Relaxed structures from a DFT study of Os on Si's site in SiC (P63mc)

They can include metastable forms and reference structures, such as a clean host or a free molecule. Learned potentials proposed many of the starting structures, and made any amorphous part.

A periodic cell (C200OsSi199, charge +1, net moment 1 μB), relaxed in r2SCAN:
400
Lattice="15.3894 0 0 -7.6947 13.3276 0 0 0 20.1543" pbc="T T T"
C 3.067 0.003 1.876
C 6.155 -0.001 1.908
C 9.244 0.003 1.876
C 12.313 0 1.886
C 15.387 0 1.886
C -1.539 2.665 1.887
C 1.538 2.666 1.887
C 4.611 2.67 1.886
C 7.7 2.67 1.886
C 10.773 2.666 1.887
C -3.078 5.33 1.887
C -0.001 5.33 1.887
C 3.076 5.331 1.887
C 6.155 5.332 1.889
C 9.235 5.331 1.887
C -1.539 7.994 1.887
C 1.539 7.993 1.886
C 4.616 7.996 1.888
C 7.695 7.996 1.888
C 10.772 7.993 1.886
C -3.081 10.651 1.878
C 0.002 10.651 1.878
C 3.078 10.661 1.887
C 6.155 10.662 1.888
C 9.233 10.661 1.887
Si -0.002 1.777 2.516
Si 3.072 1.778 2.512
Si 6.155 1.8 2.486
Si 9.238 1.778 2.512
Si 12.313 1.777 2.516
Si -1.539 4.441 2.518
Si 1.537 4.443 2.517
Si 10.774 4.443 2.517
Si 4.614 4.451 2.516
Si 7.697 4.451 2.516
Si -3.079 7.105 2.517
Si 0 7.105 2.517
Si 3.078 7.108 2.516
Si 6.155 7.11 2.518
Si 9.233 7.108 2.516
Si -4.622 9.765 2.513
Si -1.539 9.767 2.513
Si 1.544 9.765 2.513
Si 4.618 9.772 2.517
Si 7.693 9.772 2.517
Si -6.163 12.437 2.511
Si -3.105 12.424 2.475
Si 0.026 12.424 2.475
Si 3.085 12.437 2.511
Si 6.155 12.438 2.515
C -0.002 1.776 4.414
C 3.073 1.776 4.413
C 9.238 1.776 4.413
C 12.313 1.776 4.414
C 6.155 1.881 4.406
C -1.539 4.441 4.415
C 1.538 4.442 4.415
C 10.773 4.442 4.415
C 4.61 4.461 4.414
C 7.701 4.461 4.414
C -3.079 7.103 4.414
C 0.001 7.103 4.414
C 3.079 7.109 4.413
C 6.155 7.111 4.415
C 9.232 7.109 4.413
C -4.628 9.758 4.411
C -1.539 9.762 4.414
C 1.55 9.758 4.411
C 4.618 9.773 4.414
C 7.693 9.773 4.414
C -6.167 12.435 4.411
C -3.15 12.38 4.376
C 0.071 12.38 4.377
C 3.088 12.435 4.411
C 6.155 12.437 4.413
Os 6.156 0.007 4.994
Si 12.319 0.002 5.04
Si 15.381 0.002 5.04
Si -1.539 2.666 5.039
Si 1.528 2.669 5.04
Si 10.782 2.669 5.04
Si -3.076 5.328 5.039
Si -0.002 5.328 5.039
Si 3.069 5.339 5.042
Si 6.155 5.34 5.042
Si 9.242 5.339 5.042
Si -1.539 7.982 5.04
Si 1.54 7.985 5.041
Si 4.617 7.997 5.039
Si 7.694 7.997 5.039
Si 10.771 7.985 5.041
Si 3.083 10.656 5.039
Si 6.155 10.661 5.039
Si 9.228 10.657 5.039
Si 3.04 0.01 5.05
Si 9.271 0.01 5.05
Si 4.576 2.702 5.054
Si 7.735 2.702 5.054
Si -3.09 10.611 5.053
Si 0.011 10.611 5.053
C 3.071 0 6.93
C 9.24 0 6.93
C 12.313 0 6.928
C 15.387 0 6.928
C -1.539 2.665 6.928
C 1.537 2.666 6.929
C 4.609 2.673 6.935
C 7.702 2.673 6.935
C 10.774 2.666 6.929
C -3.078 5.331 6.929
C -0.001 5.331 6.929
C 3.075 5.334 6.93
C 6.155 5.332 6.928
C 9.236 5.334 6.93
C -4.617 7.996 6.929
C -1.539 7.995 6.929
C 1.538 7.996 6.929
C 4.616 7.997 6.927
C 7.695 7.997 6.927
C -6.156 10.662 6.927
C -3.079 10.659 6.933
C 0.001 10.659 6.933
C 3.078 10.662 6.927
C 6.155 10.662 6.927
C 6.156 0.021 6.975
Si 1.529 0.891 7.565
Si 4.585 0.906 7.58
Si 7.726 0.906 7.58
Si 10.782 0.891 7.565
Si 13.85 0.89 7.561
Si -0.003 3.555 7.562
Si 3.068 3.563 7.567
Si 6.155 3.56 7.565
Si 9.243 3.563 7.567
Si 12.314 3.555 7.562
Si -1.539 6.217 7.562
Si 1.536 6.22 7.563
Si 4.615 6.222 7.561
Si 7.696 6.222 7.561
Si 10.775 6.22 7.563
Si -3.079 8.876 7.567
Si 0.001 8.876 7.567
Si 3.078 8.884 7.561
Si 6.155 8.885 7.56
Si 9.233 8.884 7.561
Si -4.622 11.548 7.563
Si -1.539 11.526 7.571
Si 1.544 11.548 7.563
Si 4.618 11.55 7.56
Si 7.693 11.55 7.56
C 1.537 0.89 9.456
C 4.612 0.894 9.466
C 7.699 0.894 9.466
C 10.774 0.89 9.456
C 13.85 0.889 9.455
C -0.001 3.555 9.455
C 3.075 3.557 9.458
C 6.155 3.555 9.457
C 9.236 3.557 9.458
C 12.312 3.555 9.455
C -1.539 6.22 9.455
C 1.538 6.221 9.456
C 4.616 6.221 9.455
C 7.695 6.221 9.455
C 10.773 6.221 9.456
C -3.078 8.885 9.457
C -0.001 8.885 9.457
C 3.077 8.886 9.454
C 6.155 8.886 9.454
C 9.234 8.886 9.454
C -4.618 11.552 9.455
C -1.539 11.553 9.458
C 1.539 11.552 9.455
C 4.617 11.551 9.454
C 7.694 11.551 9.454
Si 3.072 0 10.085
Si 6.156 0.005 10.083
Si 9.239 0 10.085
Si 12.313 0 10.08
Si 15.387 0 10.08
Si -1.539 2.666 10.08
Si 1.536 2.667 10.082
Si 4.614 2.673 10.085
Si 7.697 2.673 10.085
Si 10.775 2.667 10.082
Si -3.078 5.332 10.08
Si -0.001 5.332 10.08
Si 3.077 5.335 10.081
Si 6.155 5.335 10.08
Si 9.234 5.335 10.081
Si -4.618 7.997 10.081
Si -1.539 7.995 10.082
Si 1.54 7.997 10.081
Si 4.617 7.998 10.079
Si 7.694 7.998 10.079
Si -3.082 10.661 10.082
Si 0.004 10.661 10.082
Si 3.08 10.662 10.08
Si 6.155 10.662 10.079
Si 9.231 10.662 10.08
C -0.001 0 11.967
C 3.077 0.001 11.969
C 6.155 0.002 11.968
C 9.234 0.001 11.969
C 12.312 0 11.967
C -1.539 2.666 11.967
C 1.538 2.666 11.968
C 4.616 2.668 11.97
C 7.695 2.668 11.97
C 10.773 2.666 11.968
C -3.078 5.332 11.967
C 0 5.332 11.967
C 3.077 5.333 11.968
C 6.155 5.332 11.967
C 9.234 5.333 11.968
C -4.617 7.998 11.968
C -1.539 7.997 11.968
C 1.539 7.998 11.968
C 4.617 7.997 11.967
C 7.694 7.997 11.967
C -6.156 10.663 11.967
C -3.078 10.664 11.967
C -0.001 10.664 11.967
C 3.078 10.663 11.967
C 6.155 10.663 11.966
Si -0.001 1.777 12.598
Si 3.077 1.779 12.599
Si 6.155 1.779 12.6
Si 9.234 1.779 12.599
Si 12.312 1.777 12.598
Si -1.539 4.443 12.598
Si 1.538 4.444 12.598
Si 4.616 4.445 12.6
Si 7.695 4.445 12.6
Si 10.773 4.444 12.598
Si -3.078 7.108 12.598
Si 0 7.108 12.598
Si 3.078 7.109 12.598
Si 6.155 7.11 12.598
Si 9.233 7.109 12.598
Si -4.618 9.774 12.598
Si -1.539 9.774 12.598
Si 1.54 9.774 12.598
Si 4.617 9.774 12.598
Si 7.694 9.774 12.598
Si -6.157 12.439 12.599
Si -3.079 12.44 12.599
Si 0 12.44 12.599
Si 3.079 12.439 12.599
Si 6.155 12.439 12.598
C 0 1.777 14.492
C 3.078 1.778 14.493
C 6.155 1.778 14.493
C 9.233 1.778 14.493
C 12.311 1.777 14.492
C -1.539 4.443 14.492
C 1.539 4.443 14.493
C 4.617 4.444 14.494
C 7.694 4.444 14.494
C 10.772 4.443 14.493
C -3.078 7.108 14.492
C 0 7.108 14.492
C 3.078 7.109 14.493
C 6.155 7.109 14.493
C 9.233 7.109 14.493
C -4.617 9.774 14.492
C -1.539 9.774 14.492
C 1.539 9.774 14.492
C 4.617 9.774 14.492
C 7.694 9.774 14.492
C -6.156 12.439 14.493
C -3.078 12.44 14.493
C 0 12.44 14.493
C 3.078 12.439 14.493
C 6.155 12.439 14.492
Si -0.001 0 15.114
Si 3.077 0.001 15.114
Si 6.155 0.001 15.114
Si 9.234 0.001 15.114
Si 12.312 0 15.114
Si -1.539 2.666 15.115
Si 1.538 2.666 15.114
Si 4.616 2.667 15.115
Si 7.695 2.667 15.115
Si 10.773 2.666 15.114
Si -3.078 5.331 15.115
Si 0 5.331 15.115
Si 3.077 5.332 15.115
Si 6.155 5.332 15.115
Si 9.234 5.332 15.115
Si -4.617 7.997 15.114
Si -1.539 7.996 15.114
Si 1.539 7.997 15.114
Si 4.617 7.997 15.115
Si 7.694 7.997 15.115
Si -6.157 10.662 15.114
Si -3.078 10.662 15.114
Si 0 10.662 15.114
Si 3.078 10.662 15.114
Si 6.155 10.662 15.115
C -0.001 0 17.003
C 3.077 0 17.004
C 6.155 0 17.005
C 9.234 0 17.004
C 12.312 0 17.003
C -1.539 2.666 17.004
C 1.538 2.666 17.003
C 4.616 2.666 17.005
C 7.694 2.666 17.005
C 10.773 2.666 17.003
C -3.078 5.331 17.004
C 0 5.331 17.004
C 3.078 5.331 17.004
C 6.155 5.332 17.005
C 9.233 5.331 17.004
C -4.618 7.996 17.003
C -1.539 7.996 17.003
C 1.539 7.996 17.003
C 4.617 7.997 17.004
C 7.694 7.997 17.004
C -6.157 10.662 17.004
C -3.078 10.662 17.004
C 0 10.662 17.004
C 3.078 10.662 17.004
C 6.155 10.662 17.004
Si 1.537 0.889 17.63
Si 4.616 0.889 17.631
Si 7.695 0.889 17.631
Si 10.774 0.889 17.63
Si 13.85 0.889 17.632
Si -0.001 3.554 17.633
Si 3.076 3.555 17.631
Si 6.155 3.555 17.632
Si 9.234 3.555 17.631
Si 12.312 3.554 17.633
Si -1.539 6.219 17.632
Si 1.538 6.219 17.632
Si 4.616 6.22 17.633
Si 7.695 6.22 17.633
Si 10.773 6.219 17.632
Si -3.078 8.883 17.63
Si 0 8.883 17.63
Si 3.078 8.885 17.633
Si 6.155 8.885 17.633
Si 9.233 8.885 17.633
Si -4.618 11.55 17.63
Si 1.54 11.55 17.63
Si -1.539 11.55 17.631
Si 4.617 11.55 17.632
Si 7.694 11.55 17.632
C 1.536 0.89 19.526
C 4.616 0.889 19.531
C 7.695 0.889 19.531
C 10.775 0.89 19.526
C 13.85 0.889 19.529
C -0.001 3.554 19.529
C 3.076 3.554 19.529
C 6.155 3.555 19.53
C 9.235 3.554 19.529
C 12.312 3.554 19.529
C -1.539 6.218 19.529
C 1.538 6.218 19.529
C 4.616 6.219 19.53
C 7.695 6.219 19.53
C 10.773 6.218 19.529
C -3.078 8.881 19.526
C 0 8.881 19.526
C 3.077 8.884 19.53
C 6.155 8.885 19.53
C 9.233 8.884 19.53
C -4.618 11.55 19.527
C -1.539 11.55 19.531
C 1.54 11.55 19.527
C 4.617 11.55 19.529
C 7.694 11.55 19.529
Si 3.071 0.001 20.14
Si 6.155 0 20.144
Si 9.24 0.001 20.14
Si 12.313 0 20.149
Si 15.387 0 20.149
Si 1.537 2.666 20.149
Si 4.614 2.669 20.144
Si 7.697 2.669 20.144
Si 10.774 2.666 20.149
Si 3.077 5.332 20.15
Si 9.234 5.332 20.15
Si -1.539 7.994 20.149
Si 1.539 7.994 20.149
Si 10.772 7.994 20.149
Si -3.08 10.656 20.141
Si 0.002 10.656 20.141
Si 3.079 10.661 20.149
Si 9.232 10.661 20.149
Si -1.539 2.665 20.151
Si -3.078 5.33 20.151
Si -0.001 5.33 20.151
Si 6.155 5.333 20.151
Si 4.617 7.996 20.151
Si 7.694 7.996 20.151
Si 6.155 10.661 20.151

A periodic cell (C200OsSi199), relaxed in r2SCAN:
400
Lattice="15.3894 0 0 -7.6947 13.3276 0 0 0 20.1543" pbc="T T T"
Si 6.156 0 0
Si 9.233 0 0
Si 12.311 0 0
Si -1.539 2.666 0
Si 4.616 2.666 0
Si 7.695 2.666 0
Si 10.772 2.666 0
Si 9.233 5.332 -0.002
Si 1.539 7.996 0
Si -3.079 10.662 -0.002
Si -0.001 10.663 0
Si 3.078 10.663 0
Si 6.156 10.662 -0.002
C 6.157 -0.001 1.89
C 9.233 0 1.889
C 12.31 -0.001 1.89
C 1.539 2.573 1.852
C 4.62 2.663 1.891
C 7.696 2.665 1.89
C 10.771 2.665 1.89
C 13.846 2.663 1.891
C 6.175 5.335 1.886
C 9.233 5.333 1.887
C 12.291 5.335 1.886
C -0.08 5.378 1.852
C 3.158 5.378 1.852
C -1.553 8.012 1.886
C 1.539 8.001 1.891
C 4.63 8.012 1.886
C 7.697 7.998 1.887
C 10.77 7.998 1.887
C -3.079 10.662 1.887
C -0.001 10.664 1.89
C 3.078 10.664 1.89
C 6.157 10.662 1.887
C 9.233 10.659 1.887
C -4.611 13.309 1.886
C 7.688 13.309 1.886
Si -0.018 1.752 2.524
Si 3.095 1.752 2.524
Si 6.159 1.775 2.521
Si 9.233 1.776 2.52
Si 12.308 1.775 2.521
Si -1.57 4.44 2.524
Os 1.539 4.443 2.53
Si 4.647 4.44 2.524
Si 7.702 4.442 2.52
Si 10.765 4.442 2.52
Si -3.084 7.112 2.52
Si -0.014 7.136 2.524
Si 3.091 7.136 2.524
Si 6.161 7.112 2.52
Si 9.233 7.109 2.519
Si -4.618 9.773 2.519
Si -1.543 9.781 2.52
Si 1.539 9.778 2.521
Si 4.62 9.781 2.52
Si 7.695 9.773 2.519
Si -6.156 12.433 2.52
Si -3.074 12.433 2.52
Si 0.001 12.44 2.52
Si 3.077 12.44 2.52
Si 6.151 12.433 2.52
C 0 1.773 4.418
C 3.078 1.773 4.418
C 6.156 1.777 4.416
C 9.233 1.777 4.416
C 12.311 1.777 4.416
C -1.543 4.445 4.418
C 4.62 4.445 4.418
C 7.696 4.443 4.416
C 10.771 4.443 4.416
C -3.08 7.109 4.416
C -0.004 7.11 4.418
C 3.081 7.11 4.418
C 6.157 7.109 4.416
C 9.233 7.108 4.415
C -4.617 9.774 4.415
C -1.54 9.775 4.416
C 1.539 9.774 4.416
C 4.617 9.775 4.416
C 7.695 9.774 4.415
C -6.156 12.438 4.416
C -3.077 12.438 4.416
C 0 12.439 4.416
C 3.077 12.439 4.416
C 6.155 12.438 4.416
C 1.539 4.443 4.543
Si 6.156 0 5.039
Si 9.233 0 5.039
Si 12.311 0 5.039
Si -1.539 2.666 5.041
Si 4.616 2.666 5.041
Si 7.695 2.666 5.039
Si 10.772 2.666 5.039
Si 6.158 5.332 5.04
Si 9.233 5.332 5.039
Si 12.309 5.332 5.041
Si -4.618 7.997 5.039
Si -1.542 7.998 5.041
Si 1.539 7.996 5.041
Si 4.619 7.998 5.041
Si 7.695 7.997 5.039
Si -6.156 10.661 5.039
Si -3.079 10.662 5.039
Si 0 10.663 5.039
Si 3.078 10.663 5.039
Si 6.156 10.662 5.039
Si -4.617 13.325 5.041
Si 7.694 13.325 5.041
Si 1.539 2.654 5.062
Si -0.011 5.337 5.062
Si 3.088 5.337 5.062
C 6.155 0 6.929
C 9.233 0 6.928
C 12.311 0 6.929
C -1.539 2.666 6.93
C 1.539 2.656 6.949
C 4.616 2.666 6.93
C 7.694 2.666 6.929
C 10.772 2.666 6.929
C -3.08 5.332 6.93
C -0.009 5.336 6.949
C 3.086 5.336 6.949
C 6.157 5.332 6.93
C 9.233 5.332 6.929
C -4.618 7.997 6.928
C -1.541 7.998 6.93
C 1.539 7.996 6.93
C 4.618 7.998 6.93
C 7.695 7.997 6.928
C -6.156 10.662 6.928
C -3.078 10.662 6.929
C 0 10.662 6.929
C 3.078 10.662 6.929
C 6.156 10.662 6.929
C -7.695 13.326 6.93
C -4.617 13.326 6.93
Si 1.539 0.882 7.568
Si 4.616 0.888 7.559
Si 7.694 0.889 7.559
Si 10.772 0.889 7.559
Si 13.85 0.888 7.559
Si -0.001 3.554 7.565
Si 3.078 3.554 7.565
Si 6.156 3.555 7.559
Si 9.233 3.554 7.559
Si 12.311 3.555 7.559
Si -1.545 6.223 7.568
Si 1.539 6.221 7.565
Si 4.622 6.223 7.568
Si 7.695 6.22 7.559
Si 10.771 6.22 7.559
Si -3.079 8.886 7.559
Si -0.001 8.885 7.559
Si 3.078 8.885 7.559
Si 6.156 8.886 7.559
Si 9.233 8.885 7.559
Si -4.617 11.55 7.559
Si 7.694 11.55 7.559
Si -1.539 11.551 7.559
Si 1.539 11.551 7.559
Si 4.617 11.551 7.559
C 1.539 0.885 9.461
C 4.616 0.888 9.455
C 7.694 0.889 9.454
C 10.772 0.889 9.454
C 13.85 0.888 9.455
C -0.001 3.554 9.459
C 3.078 3.554 9.459
C 6.156 3.555 9.455
C 9.233 3.554 9.454
C 12.311 3.555 9.455
C -1.543 6.222 9.461
C 1.539 6.221 9.459
C 4.62 6.222 9.461
C 7.695 6.22 9.455
C 10.772 6.22 9.455
C -3.079 8.886 9.455
C -0.001 8.885 9.455
C 3.078 8.885 9.455
C 6.156 8.886 9.455
C 9.233 8.885 9.454
C -4.617 11.55 9.455
C -1.539 11.551 9.454
C 1.539 11.551 9.454
C 4.617 11.551 9.454
C 7.694 11.55 9.455
Si 3.078 -0.001 10.079
Si 6.156 0 10.077
Si 9.233 0 10.077
Si 12.311 0 10.077
Si -1.54 2.665 10.079
Si 1.539 2.664 10.079
Si 4.617 2.665 10.079
Si 7.695 2.666 10.077
Si 10.772 2.666 10.077
Si -0.001 5.332 10.079
Si 3.079 5.332 10.079
Si 6.157 5.331 10.079
Si 9.233 5.331 10.077
Si 12.31 5.331 10.079
Si -4.617 7.997 10.077
Si -1.54 7.998 10.079
Si 1.539 7.997 10.079
Si 4.618 7.998 10.079
Si 7.695 7.997 10.077
Si -6.156 10.662 10.077
Si -3.078 10.662 10.077
Si 0 10.662 10.077
Si 3.078 10.662 10.077
Si 6.156 10.662 10.077
Si 7.694 13.326 10.079
C -0.001 0 11.968
C 3.078 0 11.968
C 6.156 0 11.966
C 9.233 0 11.966
C 12.311 0 11.966
C -1.54 2.665 11.967
C 1.539 2.665 11.968
C 4.617 2.665 11.967
C 7.695 2.665 11.966
C 10.772 2.665 11.966
C -3.079 5.331 11.968
C -0.001 5.331 11.968
C 3.078 5.331 11.968
C 6.156 5.331 11.968
C 9.233 5.331 11.966
C -4.617 7.997 11.966
C -1.539 7.998 11.968
C 1.539 7.998 11.967
C 4.617 7.998 11.968
C 7.695 7.997 11.966
C -6.156 10.662 11.966
C -3.078 10.662 11.966
C 0 10.663 11.966
C 3.077 10.663 11.966
C 6.155 10.662 11.966
Si -0.001 1.777 12.597
Si 3.078 1.777 12.597
Si 6.156 1.777 12.597
Si 9.233 1.777 12.597
Si 12.311 1.777 12.597
Si -1.54 4.442 12.597
Si 1.539 4.443 12.597
Si 4.617 4.442 12.597
Si 7.695 4.442 12.596
Si 10.772 4.442 12.596
Si -3.078 7.108 12.596
Si 0 7.109 12.597
Si 3.078 7.109 12.597
Si 6.156 7.108 12.596
Si 9.233 7.108 12.596
Si -4.617 9.774 12.596
Si -1.539 9.775 12.596
Si 1.539 9.775 12.597
Si 4.616 9.775 12.596
Si 7.694 9.774 12.596
Si -6.156 12.439 12.596
Si -3.077 12.439 12.596
Si 0 12.439 12.597
Si 3.077 12.439 12.596
Si 6.155 12.439 12.596
C -0.001 1.777 14.491
C 3.078 1.777 14.491
C 6.156 1.777 14.492
C 9.233 1.777 14.492
C 12.31 1.777 14.492
C -1.54 4.442 14.491
C 1.539 4.443 14.491
C 4.617 4.442 14.491
C 7.695 4.442 14.491
C 10.771 4.442 14.491
C -3.078 7.108 14.491
C 0 7.109 14.491
C 3.078 7.109 14.491
C 6.156 7.108 14.491
C 9.233 7.108 14.491
C -4.617 9.774 14.491
C -1.539 9.775 14.491
C 1.539 9.775 14.492
C 4.616 9.775 14.491
C 7.694 9.774 14.491
C -6.156 12.439 14.491
C -3.077 12.439 14.491
C 0 12.44 14.492
C 3.077 12.439 14.492
C 6.154 12.439 14.491
Si 3.079 -0.001 15.112
Si 6.156 0 15.115
Si 9.233 0 15.115
Si 12.311 0 15.115
Si 15.388 -0.001 15.112
Si -1.54 2.665 15.113
Si 1.539 2.665 15.112
Si 4.618 2.665 15.113
Si 7.695 2.665 15.115
Si 10.772 2.665 15.115
Si -0.001 5.331 15.112
Si 3.078 5.331 15.112
Si 6.157 5.331 15.112
Si 9.233 5.331 15.114
Si 12.31 5.331 15.112
Si -4.617 7.997 15.114
Si -1.539 7.998 15.112
Si 1.539 7.998 15.113
Si 4.617 7.998 15.112
Si 7.695 7.997 15.114
Si -6.156 10.662 15.114
Si -3.078 10.663 15.114
Si 0 10.663 15.115
Si 3.078 10.663 15.115
Si 6.155 10.663 15.114
C 6.156 0 17.005
C 9.233 0 17.005
C 12.311 0 17.005
C 1.539 2.664 17.001
C 4.618 2.665 17.002
C 7.695 2.665 17.005
C 10.772 2.665 17.005
C 13.849 2.665 17.002
C -0.002 5.332 17.001
C 3.079 5.332 17.001
C 6.158 5.33 17
C 9.233 5.331 17.003
C 12.309 5.33 17
C -4.617 7.997 17.002
C -1.54 8 17
C 1.539 7.999 17.002
C 4.617 8 17
C 7.695 7.997 17.002
C -6.156 10.662 17.002
C -3.078 10.663 17.003
C 0 10.663 17.005
C 3.078 10.663 17.005
C 6.155 10.662 17.003
C -4.615 13.326 17
C 7.692 13.326 17
Si 1.539 0.882 17.624
Si 4.617 0.888 17.634
Si 7.695 0.889 17.635
Si 10.772 0.889 17.635
Si 13.85 0.888 17.634
Si -0.002 3.553 17.628
Si 3.08 3.553 17.628
Si 6.156 3.554 17.634
Si 9.233 3.554 17.635
Si 12.311 3.554 17.634
Si -1.545 6.223 17.624
Si 1.539 6.222 17.628
Si 4.622 6.223 17.624
Si 7.696 6.22 17.632
Si 10.771 6.22 17.632
Si -3.079 8.886 17.632
Si 0 8.886 17.634
Si 3.078 8.886 17.634
Si 6.156 8.886 17.632
Si 9.233 8.885 17.633
Si -4.617 11.55 17.632
Si 7.694 11.55 17.632
Si -1.539 11.551 17.635
Si 1.539 11.551 17.635
Si 4.617 11.551 17.635
C 1.539 0.873 19.515
C 4.616 0.889 19.531
C 7.694 0.889 19.531
C 10.772 0.889 19.531
C 13.851 0.889 19.531
C -0.002 3.553 19.524
C 3.079 3.553 19.524
C 6.155 3.555 19.531
C 9.233 3.554 19.531
C 12.311 3.555 19.531
C -1.553 6.228 19.515
C 1.539 6.222 19.524
C 4.63 6.227 19.515
C 7.697 6.221 19.527
C 10.77 6.221 19.527
C -3.081 8.887 19.527
C -0.001 8.885 19.531
C 3.078 8.885 19.531
C 6.158 8.887 19.527
C 9.233 8.885 19.528
C -4.617 11.548 19.527
C 7.694 11.548 19.527
C -1.539 11.551 19.531
C 1.539 11.551 19.531
C 4.617 11.551 19.531
Si 1.539 2.651 20.123
Si -0.013 5.339 20.123
Si 3.091 5.339 20.123
Si 6.161 5.333 20.15
Si 12.306 5.333 20.15
Si -1.543 8.001 20.15
Si 4.62 8.001 20.15
Si -4.616 13.323 20.15
Si 7.693 13.323 20.15
Si -4.618 7.997 20.152
Si 7.696 7.997 20.152
Si -6.156 10.661 20.152
